Relaxed structures from a DFT study of these cases:
- bulk polar (Pca21) Hf0.5Zr0.5O2; ordered alloy, stress-free
- bulk fluorite-type CoSi2; stress-free
- a shorted capacitor of polar (Pca21) Hf0.5Zr0.5O2 (001) between Si-ended CoSi2(001) electrodes; 16 cation planes thick, ordered alloy, fluorite-type CoSi2 strained to fit the film, abrupt single-domain model

They can include metastable forms, forms that only their symmetry keeps from distorting, and reference structures, such as a clean host or a free molecule. Many lattices were held, and may come from another functional. Learned potentials proposed many of the starting structures, and made any amorphous part.

A periodic stack of film and electrode (6 Co, 16 Hf, 64 O, 16 Si and 16 Zr atoms), relaxed in r2SCAN+rVV10 with its third lattice vector free:
118
Lattice="0.0015 5.0351 0 -5.2453 0 0 -2.5154 -0.0581 51.2793" pbc="T T T"
O -1.896 0.935 0.639
O -4.527 1.622 0.655
O -1.223 3.596 1.229
O -3.87 4.001 1.229
Hf -5.07 2.628 2.486
Zr -2.45 4.988 2.49
O -0.681 0.931 3.192
O -3.312 1.662 3.172
O -1.38 3.605 3.748
O -4.024 4.003 3.751
Zr -2.784 2.627 5.025
Hf -5.408 4.962 5.018
O -1.927 0.903 5.694
O -4.556 1.63 5.721
O -1.213 3.595 6.282
O -3.858 3.997 6.281
Hf -5.071 2.634 7.547
Zr -2.449 4.976 7.554
O -0.682 0.932 8.25
O -3.309 1.661 8.224
O -1.378 3.601 8.81
O -4.023 4.004 8.811
Zr -2.787 2.622 10.083
Hf -5.411 4.961 10.077
O -1.931 0.9 10.753
O -4.558 1.629 10.779
O -1.217 3.593 11.341
O -3.862 3.994 11.34
Hf -5.077 2.632 12.605
Zr -2.456 4.973 12.612
O -0.688 0.93 13.308
O -3.316 1.659 13.283
O -1.385 3.599 13.869
O -4.03 4.002 13.87
Zr -2.794 2.62 15.142
Hf -5.418 4.959 15.136
O -1.937 0.898 15.812
O -4.565 1.627 15.838
O -1.223 3.59 16.4
O -3.868 3.993 16.399
Hf -5.082 2.631 17.666
Zr -2.461 4.972 17.672
O -3.32 1.658 18.342
O -5.937 0.929 18.368
O -1.388 3.598 18.929
O -4.032 4 18.93
Zr -2.796 2.619 20.202
Hf -5.42 4.959 20.195
O -1.938 0.898 20.873
O -4.566 1.627 20.899
O -1.224 3.59 21.461
O -3.868 3.993 21.459
Hf -5.081 2.63 22.726
Zr -2.46 4.97 22.732
O -5.937 0.928 23.429
O -3.319 1.657 23.403
O -1.387 3.598 23.99
O -4.032 4 23.991
Zr -2.794 2.618 25.263
Hf -5.419 4.959 25.256
O -1.938 0.897 25.933
O -4.566 1.627 25.958
O -6.468 3.59 26.522
O -3.867 3.992 26.52
Hf -5.08 2.631 27.786
Zr -2.458 4.97 27.793
O -5.934 0.926 28.486
O -3.316 1.659 28.459
O -6.631 3.596 29.051
O -4.031 4.001 29.052
Zr -2.797 2.617 30.321
Hf -5.422 4.962 30.314
O -1.947 0.89 30.982
O -4.575 1.637 31.005
O -6.474 3.588 31.584
O -3.873 3.997 31.582
Hf -5.078 2.638 32.841
Zr -2.458 4.963 32.85
O -5.917 0.911 33.511
O -3.302 1.674 33.485
O -6.62 3.586 34.118
O -4.022 4.007 34.119
Zr -2.805 2.592 35.358
Hf -5.433 4.982 35.353
O -1.957 0.873 35.976
O -4.583 1.655 36.014
O -6.497 3.575 36.683
O -3.899 4.013 36.681
Hf -5.019 2.738 37.902
Zr -2.402 4.851 37.932
O -6.257 1.228 38.532
O -3.646 1.356 38.535
Si -6.303 3.776 40.189
Si -3.715 3.783 40.194
Si -3.654 1.246 40.261
Si -6.309 1.255 40.258
Co -5.002 0.038 41.515
Co -2.377 2.515 41.506
Si -6.314 3.796 42.933
Si -3.687 3.793 42.933
Si -6.31 1.277 42.966
Si -3.689 1.278 42.964
Co -2.378 0.023 44.322
Co -4.999 2.535 44.322
Si -6.306 1.286 45.706
Si -3.685 1.272 45.703
Si -6.316 3.8 45.654
Si -3.692 3.795 45.663
Co -5.006 -0.015 47.113
Co -2.381 2.572 47.116
Si -6.139 1.415 48.442
Si -3.793 3.696 48.357
Si -6.429 3.918 48.365
Si -3.512 1.143 48.452
O -3.908 3.651 50.029
O -6.533 3.926 50.037
Zr -5.305 2.587 51.235
Hf -2.679 4.886 51.267
